AgHg2AlTe4 (I-42m)

This crystal was built from AgHg2InTe4 (I-42m; itself a constructed crystal) by replacing In by Al.

How was it computed?
Our DFT code relaxed the cell in r2SCAN, with our DFT code's soft PAW datasets, plane waves to 500 eV, Gaussian smearing of 0.02 eV. That geometry also served for the hybrid HSE06 (our DFT code).

Computing times, on virtual CPUs of a shared AMD EPYC server
Method | k-points | One run
r2SCAN (our DFT code) | 5×5×5 | 1.7 min on 1 CPU
LAK (VASP) | 5×5×5 | not given
HSE06 (our DFT code) | 3×3×3 | 80 s on 2 CPUs
One run is the wall time to compute the 8-atom cell from scratch, at fixed geometry with those k-points, plus any analysis of its bands, orbitals and charges, which differs between methods.

Spin-orbit coupling is left out of the properties listed below, though the crystal holds Hg and Te. For the thermal conductivity, force constants were fitted to randomly displaced supercells, with k-meshes of their own, for the phonons' Boltzmann equation with three-phonon, four-phonon and isotope scattering. The crystal is perfect, ordered and at its 0 K volume, and conduction and scattering by electrons are left out. With r2SCAN or PBEsol, half of about 90 measured crystals came within a fifth and nine in ten within a factor of 2, not counting the softest and most anharmonic, for which no value is given. Heat that tunnels between modes is added, by Wigner's formula. A learned potential lacks long-range dipole forces, and is typically 10 to 25% from DFT.

Where are the atoms?
data_AgHg2AlTe4
_symmetry_space_group_name_H-M 'I-42m'
_symmetry_Int_Tables_number 121
_cell_length_a 6.472
_cell_length_b 6.472
_cell_length_c 12.624
_cell_angle_alpha 90
_cell_angle_beta 90
_cell_angle_gamma 90
loop_
_atom_site_label
_atom_site_fract_x
_atom_site_fract_y
_atom_site_fract_z
Ag1 0 0 0
Al1 0 0 0.5
Te1 0.2395 0.2395 0.3835
Hg1 0 0.5 0.25

What does the calculation predict?
Property | r2SCAN | HSE06
Band gap (eV) | 0.51 | 0.92
Formation energy (eV/atom) | −0.317 | n/a
Volume per atom (Å³) | 33.05 | n/a
Mean lattice thermal conductivity at 300 K (W/(m K)) | 0.857 | n/a

In r2SCAN the gap is direct; the valence edge is mainly Te p; the conduction edge is mainly Hg s and Te s. PBEsol in our DFT code disagrees on the mean lattice thermal conductivity at 300 K, giving 1.251 W/(m K). Local-orbital LDA in the program PySCF disagrees on the band gap, giving 0.10 eV.

What is known of its stability?
At 0 K, r2SCAN finds no imaginary vibration at the zone centre.